Relaxed structures from a DFT study of a Ge vacancy near the interface of pseudomorphic Si0.5Ge0.5 on Si(001)

They can include metastable forms and reference structures, such as a clean host or a free molecule. Learned potentials proposed many of the starting structures, and made any amorphous part.

A periodic cell (Ge59Si180, charge -3, net moment 1 μB), relaxed in r2SCAN:
239
Lattice="12.174 0 0 0 12.174 0 0 0 33.1968" pbc="T T T"
Ge 7.915 0.569 0.716
Si 11.595 1.79 0.698
Si 6.68 4.239 0.694
Ge 10.353 5.444 0.691
Ge 1.844 6.639 0.746
Si 5.474 7.937 0.716
Ge 9.127 9.133 0.728
Ge 0.635 10.28 0.731
Si 3.05 2.994 0.754
Si 4.272 11.541 0.756
Si 3.656 1.178 2.14
Ge 7.257 2.425 2.136
Ge 11.003 3.598 2.126
Si 2.427 4.782 2.147
Ge 6.085 6.078 2.083
Si 4.895 9.726 2.132
Ge 0.03 12.166 2.14
Ge 9.796 7.284 2.161
Si 1.235 8.461 2.16
Si 8.49 10.932 2.152
Si 1.87 0.576 3.546
Si 5.45 1.76 3.545
Ge 4.248 5.434 3.54
Si 6.692 10.327 3.536
Ge 10.326 11.52 3.541
Ge 9.136 3.004 3.552
Si 0.635 4.219 3.552
Ge 7.914 6.685 3.562
Si 11.646 7.836 3.559
Ge 3.063 9.098 3.556
Si 0.031 6.014 4.934
Si 7.297 8.523 4.92
Ge 11.003 9.662 4.941
Si 2.469 10.961 4.94
Si 6.087 12.139 4.922
Ge 9.737 1.176 5.026
Ge 1.23 2.388 4.977
Ge 4.889 3.579 4.993
Ge 8.517 4.828 5.008
Si 3.648 7.245 4.958
Ge 5.491 7.859 6.319
Si 4.276 11.561 6.301
Si 7.854 0.58 6.353
Si 11.589 1.77 6.42
Si 3.048 3.019 6.394
Si 6.726 4.16 6.417
Ge 10.413 5.409 6.408
Ge 1.843 6.578 6.382
Ge 9.127 9.049 6.354
Ge 0.651 10.378 6.378
Ge 4.863 9.738 7.72
Ge 8.559 10.957 7.743
Ge 3.665 1.182 7.762
Si 7.328 2.355 7.797
Si 11.011 3.555 7.81
Si 2.436 4.748 7.842
Ge 6.097 6.006 7.787
Si 9.731 7.231 7.784
Ge 1.206 8.466 7.772
Si 0.016 12.169 7.837
Si 1.84 0.61 9.197
Si 5.493 1.834 9.158
Ge 9.219 2.863 9.221
Si 4.249 5.406 9.174
Si 7.946 6.631 9.16
Ge 11.533 7.829 9.218
Ge 3.045 9.118 9.193
Ge 6.709 10.337 9.168
Si 10.364 11.522 9.178
Ge 0.63 4.052 9.322
Ge 8.562 4.792 10.546
Si 10.946 9.718 10.547
Si 2.391 10.966 10.526
Ge 6.111 0.039 10.587
Si 4.839 3.612 10.551
Si 0.045 5.991 10.595
Ge 3.661 7.237 10.592
Ge 7.336 8.458 10.577
Ge 9.991 1.072 10.806
Si 1.157 2.164 10.84
Ge 0.483 10.674 11.922
Ge 4.192 11.626 11.945
Si 7.963 0.573 11.982
Si 3.038 3.05 11.953
Ge 6.682 4.184 11.961
Ge 10.441 5.279 12.002
Si 1.791 6.71 11.978
Si 5.493 7.878 11.967
Si 9.161 9.128 11.957
Si 11.897 0.892 12.681
Ge 9.734 7.237 13.339
Ge 1.157 8.661 13.27
Ge 4.878 9.742 13.319
Si 3.643 1.291 13.371
Si 7.37 2.386 13.374
Ge 11.081 3.296 13.401
Si 2.409 4.88 13.354
Ge 6.064 6.063 13.399
Si 8.58 10.954 13.352
Ge 1.614 0.73 14.492
Si 10.464 11.78 14.496
Si 0.611 4.288 14.749
Ge 3.021 9.133 14.747
Ge 6.734 10.385 14.742
Ge 5.498 1.842 14.758
Si 9.131 3.072 14.77
Si 4.2 5.472 14.77
Si 7.916 6.666 14.769
Ge 11.537 8.013 14.76
Si 10.946 9.949 16.016
Ge 2.355 11.078 16.045
Ge 9.707 1.206 16.123
Si 8.519 4.874 16.141
Ge 0.006 6.12 16.143
Si 3.636 7.293 16.148
Si 6.081 0.014 16.171
Ge 1.246 2.483 16.154
Si 4.865 3.687 16.153
Ge 7.318 8.509 16.158
Si 7.883 0.614 17.544
Si 11.552 1.858 17.518
Si 6.691 4.291 17.509
Si 10.325 5.496 17.52
Si 1.84 6.725 17.546
Si 5.446 7.918 17.523
Si 9.187 9.221 17.465
Si 0.562 10.405 17.478
Si 4.226 11.61 17.481
Si 3.078 3.076 17.55
Si 9.753 7.364 18.841
Si 12.16 0.035 18.879
Si 3.661 1.238 18.894
Si 7.291 2.46 18.882
Si 10.944 3.673 18.886
Si 2.444 4.895 18.903
Si 6.079 6.107 18.888
Si 1.199 8.574 18.855
Si 4.835 9.771 18.852
Si 8.511 10.972 18.89
Si 1.82 0.629 20.243
Si 9.12 3.065 20.248
Si 0.603 4.279 20.246
Si 7.922 6.74 20.22
Si 11.567 7.937 20.234
Si 3.024 9.162 20.234
Si 6.673 10.358 20.231
Si 10.34 11.589 20.249
Si 5.479 1.845 20.26
Si 4.264 5.5 20.267
Si 6.087 0.01 21.61
Si 9.73 1.237 21.615
Si 1.212 2.451 21.611
Si 4.867 3.668 21.625
Si 8.52 4.904 21.596
Si 12.172 6.109 21.605
Si 3.643 7.334 21.608
Si 7.291 8.54 21.605
Si 10.951 9.757 21.606
Si 2.429 10.979 21.612
Si 7.911 0.615 22.979
Si 11.562 1.838 22.976
Si 3.038 3.055 22.98
Si 6.7 4.28 22.973
Si 10.346 5.494 22.97
Si 1.823 6.711 22.974
Si 5.472 7.926 22.975
Si 9.124 9.143 22.97
Si 0.604 10.359 22.975
Si 4.259 11.577 22.975
Si 12.17 0.009 24.342
Si 3.65 1.226 24.341
Si 7.305 2.446 24.337
Si 10.954 3.665 24.339
Si 2.43 4.881 24.34
Si 6.082 6.098 24.342
Si 9.734 7.314 24.338
Si 1.212 8.532 24.341
Si 4.868 9.749 24.341
Si 8.521 10.963 24.344
Si 1.826 0.613 25.705
Si 5.48 1.83 25.703
Si 9.132 3.044 25.706
Si 0.607 4.268 25.707
Si 4.259 5.478 25.706
Si 7.912 6.696 25.707
Si 11.562 7.917 25.707
Si 3.043 9.133 25.704
Si 6.696 10.348 25.708
Si 10.348 11.566 25.71
Si 6.088 -0.001 27.069
Si 9.74 1.216 27.075
Si 1.218 2.439 27.07
Si 4.871 3.649 27.072
Si 8.521 4.865 27.073
Si 12.171 6.09 27.075
Si 3.649 7.303 27.068
Si 7.304 8.518 27.074
Si 10.955 9.739 27.077
Si 2.436 10.958 27.068
Si 7.913 0.6 28.437
Si 11.572 1.819 28.437
Si 3.047 3.037 28.437
Si 6.698 4.247 28.441
Si 10.348 5.468 28.439
Si 1.828 6.692 28.439
Si 5.477 7.898 28.433
Si 9.129 9.123 28.442
Si 0.615 10.345 28.435
Si 4.263 11.558 28.433
Si 3.653 1.205 29.802
Si 7.301 2.416 29.81
Si 10.962 3.64 29.805
Si 2.442 4.863 29.803
Si 6.083 6.07 29.803
Si 9.735 7.291 29.805
Si 1.223 8.52 29.803
Si 4.872 9.723 29.792
Si 8.522 10.949 29.807
Si 0.014 12.167 29.804
Si 1.842 0.586 31.182
Si 5.47 1.806 31.178
Si 9.136 3.018 31.167
Si 0.624 4.236 31.167
Si 4.265 5.46 31.182
Si 7.904 6.677 31.17
Si 11.569 7.899 31.158
Si 3.056 9.115 31.17
Si 6.69 10.33 31.164
Si 10.362 11.554 31.161
Si 9.771 1.2 32.533
Si 1.24 2.414 32.547
Si 8.492 4.834 32.52
Si 0.015 6.069 32.504
Si 3.676 7.296 32.541
Si 7.285 8.502 32.53
Si 10.964 9.724 32.515
Si 2.477 10.935 32.548
Si 6.06 12.14 32.534
Si 4.851 3.624 32.553

A periodic cell (Ge59Si180, charge -2), relaxed in r2SCAN:
239
Lattice="12.174 0 0 0 12.174 0 0 0 33.1968" pbc="T T T"
Ge 7.914 0.57 0.716
Si 11.595 1.79 0.699
Si 6.681 4.239 0.695
Ge 10.353 5.444 0.692
Ge 1.844 6.641 0.745
Si 5.474 7.937 0.715
Ge 9.127 9.133 0.728
Ge 0.635 10.281 0.731
Si 3.049 2.995 0.754
Si 4.272 11.541 0.754
Si 3.656 1.179 2.139
Ge 7.257 2.427 2.136
Ge 11.003 3.599 2.126
Si 2.427 4.784 2.147
Ge 6.085 6.079 2.084
Si 4.895 9.727 2.131
Ge 0.028 12.166 2.14
Ge 9.796 7.284 2.161
Si 1.235 8.462 2.159
Si 8.489 10.932 2.151
Si 1.869 0.576 3.545
Si 5.45 1.761 3.545
Ge 4.249 5.434 3.54
Si 6.692 10.328 3.535
Ge 10.325 11.52 3.541
Ge 9.136 3.005 3.553
Si 0.635 4.219 3.551
Ge 7.913 6.685 3.561
Si 11.646 7.837 3.558
Ge 3.063 9.098 3.555
Si 0.031 6.015 4.934
Si 7.295 8.523 4.92
Ge 11.002 9.662 4.941
Si 2.469 10.961 4.939
Si 6.087 12.139 4.922
Ge 9.736 1.176 5.026
Ge 1.229 2.388 4.976
Ge 4.888 3.58 4.993
Ge 8.516 4.828 5.008
Si 3.648 7.245 4.957
Ge 5.49 7.859 6.32
Si 4.276 11.56 6.301
Si 7.852 0.58 6.354
Si 11.588 1.769 6.419
Si 3.047 3.018 6.394
Si 6.725 4.161 6.417
Ge 10.412 5.409 6.407
Ge 1.843 6.579 6.381
Ge 9.126 9.048 6.353
Ge 0.65 10.376 6.377
Ge 4.862 9.738 7.72
Ge 8.558 10.956 7.742
Ge 3.664 1.181 7.761
Si 7.327 2.356 7.798
Si 11.011 3.556 7.809
Si 2.435 4.749 7.841
Ge 6.097 6.007 7.787
Si 9.73 7.23 7.784
Ge 1.205 8.466 7.772
Si 0.015 12.168 7.834
Si 1.838 0.607 9.195
Si 5.492 1.833 9.159
Ge 9.219 2.863 9.221
Si 4.248 5.405 9.174
Si 7.946 6.63 9.16
Ge 11.533 7.827 9.218
Ge 3.044 9.117 9.193
Ge 6.709 10.336 9.168
Si 10.364 11.519 9.177
Ge 0.629 4.052 9.32
Ge 8.56 4.791 10.546
Si 10.946 9.716 10.547
Si 2.391 10.965 10.525
Ge 6.113 0.039 10.587
Si 4.836 3.612 10.551
Si 0.044 5.99 10.595
Ge 3.661 7.236 10.592
Ge 7.336 8.458 10.577
Ge 9.991 1.07 10.804
Si 1.156 2.164 10.835
Ge 0.483 10.673 11.921
Ge 4.192 11.625 11.943
Si 7.964 0.573 11.985
Si 3.035 3.049 11.953
Ge 6.68 4.183 11.961
Ge 10.44 5.278 12.002
Si 1.79 6.71 11.977
Si 5.493 7.877 11.967
Si 9.161 9.127 11.958
Si 11.896 0.891 12.679
Ge 9.733 7.236 13.339
Ge 1.157 8.661 13.27
Ge 4.878 9.742 13.318
Si 3.642 1.29 13.37
Si 7.368 2.386 13.375
Ge 11.079 3.296 13.402
Si 2.408 4.88 13.355
Ge 6.064 6.063 13.398
Si 8.582 10.954 13.354
Ge 1.612 0.729 14.492
Si 10.465 11.779 14.5
Si 0.609 4.288 14.749
Ge 3.02 9.133 14.747
Ge 6.734 10.384 14.742
Ge 5.495 1.841 14.758
Si 9.13 3.071 14.771
Si 4.2 5.471 14.77
Si 7.915 6.665 14.769
Ge 11.536 8.013 14.76
Si 10.945 9.948 16.018
Ge 2.355 11.077 16.045
Ge 9.707 1.206 16.124
Si 8.519 4.873 16.141
Ge 0.007 6.121 16.143
Si 3.636 7.294 16.148
Si 6.082 0.013 16.171
Ge 1.244 2.483 16.155
Si 4.865 3.687 16.153
Ge 7.318 8.509 16.158
Si 7.882 0.614 17.545
Si 11.551 1.857 17.519
Si 3.077 3.076 17.55
Si 6.691 4.291 17.51
Si 10.326 5.496 17.52
Si 1.84 6.725 17.546
Si 5.446 7.918 17.523
Si 9.186 9.22 17.466
Si 0.562 10.404 17.478
Si 4.226 11.609 17.481
Si 9.754 7.363 18.842
Si 12.161 0.035 18.88
Si 3.662 1.238 18.894
Si 7.291 2.459 18.883
Si 10.944 3.673 18.886
Si 2.445 4.895 18.904
Si 6.079 6.107 18.889
Si 1.2 8.574 18.855
Si 4.835 9.77 18.852
Si 8.512 10.972 18.891
Si 1.821 0.628 20.243
Si 9.12 3.065 20.249
Si 0.604 4.279 20.246
Si 7.922 6.739 20.22
Si 11.567 7.937 20.235
Si 3.025 9.162 20.235
Si 6.673 10.358 20.232
Si 10.341 11.589 20.249
Si 5.479 1.845 20.261
Si 4.265 5.499 20.268
Si 6.087 0.01 21.61
Si 9.731 1.237 21.615
Si 1.213 2.451 21.611
Si 4.867 3.668 21.626
Si 8.52 4.904 21.597
Si -0.001 6.109 21.606
Si 3.643 7.334 21.608
Si 7.292 8.54 21.605
Si 10.952 9.757 21.607
Si 2.429 10.979 21.613
Si 7.912 0.615 22.979
Si 11.562 1.838 22.976
Si 3.038 3.055 22.981
Si 6.701 4.28 22.974
Si 10.347 5.494 22.97
Si 1.823 6.711 22.975
Si 5.473 7.926 22.975
Si 9.125 9.143 22.97
Si 0.604 10.36 22.976
Si 4.26 11.577 22.975
Si 12.17 0.01 24.343
Si 3.651 1.226 24.341
Si 7.307 2.446 24.338
Si 10.955 3.665 24.339
Si 2.431 4.881 24.342
Si 6.083 6.098 24.342
Si 9.735 7.314 24.339
Si 1.213 8.532 24.342
Si 4.869 9.749 24.341
Si 8.522 10.963 24.344
Si 1.826 0.613 25.705
Si 5.481 1.83 25.703
Si 9.133 3.044 25.707
Si 0.607 4.268 25.707
Si 4.26 5.479 25.707
Si 7.913 6.697 25.707
Si 11.562 7.917 25.708
Si 3.043 9.133 25.704
Si 6.696 10.348 25.707
Si 10.348 11.567 25.71
Si 6.088 0 27.069
Si 9.741 1.217 27.076
Si 1.219 2.439 27.07
Si 4.872 3.65 27.072
Si 8.522 4.866 27.073
Si 12.172 6.09 27.076
Si 3.65 7.303 27.068
Si 7.305 8.519 27.073
Si 10.956 9.74 27.077
Si 2.436 10.958 27.068
Si 7.913 0.6 28.438
Si 11.573 1.819 28.438
Si 3.048 3.038 28.437
Si 6.699 4.247 28.441
Si 10.349 5.469 28.44
Si 1.829 6.692 28.439
Si 5.478 7.899 28.432
Si 9.13 9.124 28.442
Si 0.616 10.344 28.435
Si 4.264 11.558 28.433
Si 3.653 1.206 29.802
Si 7.301 2.417 29.811
Si 10.963 3.64 29.806
Si 2.443 4.863 29.803
Si 6.084 6.071 29.802
Si 9.735 7.292 29.805
Si 1.223 8.52 29.803
Si 4.872 9.724 29.792
Si 8.522 10.95 29.808
Si 0.015 12.167 29.805
Si 1.842 0.587 31.181
Si 5.47 1.807 31.178
Si 9.136 3.019 31.167
Si 0.625 4.237 31.166
Si 4.266 5.461 31.18
Si 7.904 6.678 31.169
Si 11.569 7.9 31.158
Si 3.056 9.115 31.169
Si 6.69 10.33 31.163
Si 10.362 11.554 31.161
Si 9.771 1.2 32.534
Si 1.241 2.414 32.547
Si 8.493 4.835 32.52
Si 0.015 6.07 32.505
Si 3.676 7.297 32.54
Si 7.286 8.503 32.53
Si 10.964 9.724 32.516
Si 2.477 10.935 32.547
Si 6.06 12.141 32.534
Si 4.852 3.626 32.553

A periodic cell (Ge59Si180, charge -2), relaxed in r2SCAN:
239
Lattice="12.174 0 0 0 12.174 0 0 0 33.1968" pbc="T T T"
Ge 7.92 0.601 0.715
Si 11.601 1.823 0.699
Si 6.687 4.275 0.698
Ge 10.356 5.475 0.693
Ge 1.846 6.675 0.742
Si 5.478 7.971 0.714
Ge 9.129 9.166 0.725
Ge 0.641 10.314 0.727
Si 3.058 3.03 0.756
Si 4.28 11.578 0.75
Ge 0.042 0.029 2.138
Si 3.675 1.218 2.14
Ge 7.27 2.463 2.135
Ge 11.016 3.635 2.127
Si 2.438 4.826 2.143
Ge 6.098 6.122 2.087
Si 4.912 9.772 2.125
Ge 9.804 7.323 2.158
Si 1.251 8.503 2.156
Si 8.5 10.969 2.151
Si 1.884 0.626 3.54
Ge 4.256 5.486 3.538
Si 11.656 7.888 3.548
Ge 3.084 9.154 3.546
Si 6.704 10.377 3.54
Ge 10.337 11.566 3.537
Si 5.469 1.805 3.55
Ge 9.147 3.053 3.551
Si 0.649 4.268 3.55
Ge 7.923 6.747 3.567
Si 6.115 0.015 4.935
Si 0.054 6.077 4.922
Si 3.689 7.316 4.949
Si 7.317 8.589 4.939
Ge 11.016 9.712 4.937
Si 2.492 11.019 4.932
Ge 9.752 1.225 5.022
Ge 1.252 2.439 4.974
Ge 4.898 3.632 4.985
Ge 8.528 4.886 4.999
Ge 1.878 6.671 6.349
Ge 5.522 7.912 6.347
Si 4.297 11.613 6.303
Si 7.885 0.639 6.373
Si 11.602 1.836 6.407
Si 3.067 3.068 6.399
Si 6.727 4.233 6.401
Ge 10.425 5.491 6.384
Ge 9.149 9.129 6.372
Ge 0.671 10.431 6.359
Ge 4.887 9.803 7.734
Si 0.038 0.053 7.808
Ge 3.695 1.227 7.776
Si 7.321 2.438 7.775
Si 11.027 3.643 7.77
Si 2.495 4.859 7.788
Ge 6.152 6.058 7.822
Si 9.746 7.302 7.784
Ge 1.231 8.541 7.765
Ge 8.604 11.037 7.794
Si 1.848 0.632 9.177
Si 5.527 1.88 9.177
Ge 9.186 3.047 9.162
Ge 0.663 4.255 9.206
Si 4.291 5.45 9.186
Si 8.009 6.68 9.212
Ge 11.546 7.924 9.197
Ge 3.067 9.167 9.204
Ge 6.736 10.396 9.189
Si 10.437 11.628 9.227
Ge 6.172 0.098 10.622
Si 1.293 2.404 10.602
Si 4.9 3.653 10.576
Si 0.018 6.103 10.588
Ge 3.679 7.272 10.602
Ge 7.339 8.509 10.589
Si 10.941 9.776 10.57
Si 2.433 11.015 10.558
Ge 9.888 1.291 10.698
Ge 8.681 4.891 10.67
Si 3.081 3.075 11.954
Ge 6.747 4.231 11.99
Si 1.824 6.624 11.956
Si 5.505 7.882 11.982
Si 9.145 9.194 11.974
Ge 0.606 10.378 11.954
Ge 4.252 11.631 11.969
Si 8.018 0.675 12.052
Ge 11.728 2.065 12.223
Ge 10.602 5.347 12.21
Si 2.115 4.738 13.329
Ge 9.677 7.315 13.339
Ge 1.179 8.462 13.337
Ge 4.886 9.729 13.343
Si 0.035 0.022 13.374
Si 3.703 1.296 13.364
Si 7.558 2.51 13.44
Ge 5.966 6.041 13.424
Si 8.593 10.998 13.369
Si 11.893 3.968 14.082
Si 4.012 5.378 14.726
Ge 1.859 0.644 14.765
Ge 5.59 1.878 14.756
Si 9.467 3.196 14.786
Si 7.865 6.641 14.773
Ge 11.496 7.921 14.822
Ge 3.036 9.062 14.772
Ge 6.742 10.385 14.761
Si 10.396 11.589 14.757
Ge 1.01 2.595 15.963
Ge 12.063 5.839 15.955
Si 4.792 3.665 16.137
Si 3.582 7.2 16.15
Si 6.079 0.013 16.176
Ge 9.725 1.246 16.155
Si 8.499 4.847 16.158
Ge 7.285 8.477 16.169
Si 10.929 9.791 16.17
Ge 2.433 10.942 16.18
Si 2.928 3.043 17.433
Si 1.711 6.601 17.437
Si 7.88 0.604 17.54
Si 6.637 4.263 17.488
Si 10.293 5.475 17.537
Si 5.401 7.866 17.519
Si 9.129 9.137 17.548
Si 4.27 11.565 17.548
Si 11.568 1.807 17.555
Si 0.564 10.342 17.553
Si 3.588 1.238 18.844
Si 1.164 8.458 18.837
Si 7.255 2.443 18.874
Si 10.912 3.639 18.887
Si 2.389 4.846 18.855
Si 6.056 6.07 18.889
Si 9.721 7.299 18.902
Si 4.838 9.71 18.885
Si 8.491 10.952 18.902
Si 12.15 12.166 18.919
Si 5.422 1.83 20.225
Si 9.089 3.037 20.248
Si 0.573 4.246 20.242
Si 4.216 5.46 20.233
Si 7.883 6.693 20.25
Si 2.991 9.098 20.218
Si 1.807 0.598 20.258
Si 11.544 7.897 20.26
Si 6.664 10.323 20.254
Si 10.318 11.556 20.267
Si 9.702 1.213 21.618
Si 1.191 2.428 21.614
Si 4.835 3.646 21.61
Si 8.494 4.865 21.613
Si 12.155 6.07 21.618
Si 3.622 7.291 21.6
Si 7.279 8.509 21.625
Si 10.934 9.726 21.621
Si 2.408 10.932 21.601
Si 6.045 12.169 21.592
Si 7.875 0.597 22.97
Si 11.538 1.82 22.977
Si 3.016 3.036 22.979
Si 6.667 4.254 22.974
Si 10.325 5.468 22.979
Si 1.806 6.686 22.979
Si 5.448 7.901 22.975
Si 9.11 9.116 22.985
Si 0.587 10.341 22.98
Si 4.234 11.548 22.968
Si 3.631 1.206 24.334
Si 7.282 2.427 24.338
Si 10.939 3.646 24.346
Si 2.419 4.863 24.346
Si 6.066 6.079 24.343
Si 9.724 7.293 24.349
Si 1.201 8.515 24.343
Si 4.851 9.73 24.34
Si 8.499 10.95 24.34
Si 12.154 12.17 24.343
Si 1.81 0.606 25.705
Si 5.46 1.816 25.702
Si 9.113 3.033 25.706
Si 0.593 4.259 25.71
Si 4.246 5.469 25.71
Si 7.897 6.685 25.709
Si 11.551 7.908 25.712
Si 3.028 9.126 25.706
Si 6.679 10.336 25.706
Si 10.328 11.56 25.706
Si 9.73 1.213 27.076
Si 1.211 2.436 27.073
Si 4.862 3.643 27.072
Si 8.512 4.859 27.075
Si 12.166 6.086 27.079
Si 3.642 7.3 27.07
Si 7.295 8.514 27.073
Si 10.945 9.738 27.075
Si 2.426 10.956 27.068
Si 6.077 12.167 27.068
Si 7.902 0.603 28.437
Si 11.563 1.824 28.438
Si 3.039 3.043 28.439
Si 6.689 4.249 28.441
Si 10.34 5.473 28.44
Si 1.821 6.697 28.442
Si 5.469 7.903 28.433
Si 9.12 9.127 28.44
Si 0.605 10.351 28.434
Si 4.253 11.563 28.434
Si 0.013 0.004 29.804
Si 3.652 1.217 29.803
Si 7.3 2.425 29.81
Si 10.962 3.65 29.807
Si 2.442 4.874 29.805
Si 6.082 6.079 29.801
Si 9.732 7.301 29.804
Si 1.22 8.531 29.802
Si 4.869 9.733 29.791
Si 8.52 10.959 29.806
Si 1.841 0.607 31.181
Si 5.469 1.828 31.178
Si 9.134 3.036 31.167
Si 0.624 4.255 31.168
Si 4.264 5.481 31.181
Si 7.902 6.695 31.168
Si 11.566 7.918 31.157
Si 3.053 9.135 31.168
Si 6.688 10.348 31.162
Si 10.36 11.572 31.16
Si 9.777 1.223 32.534
Si 1.248 2.438 32.549
Si 8.497 4.857 32.52
Si 0.017 6.093 32.505
Si 3.68 7.322 32.539
Si 7.289 8.525 32.528
Si 10.968 9.747 32.515
Si 2.483 10.961 32.545
Si 6.067 12.167 32.53
Si 4.859 3.653 32.555
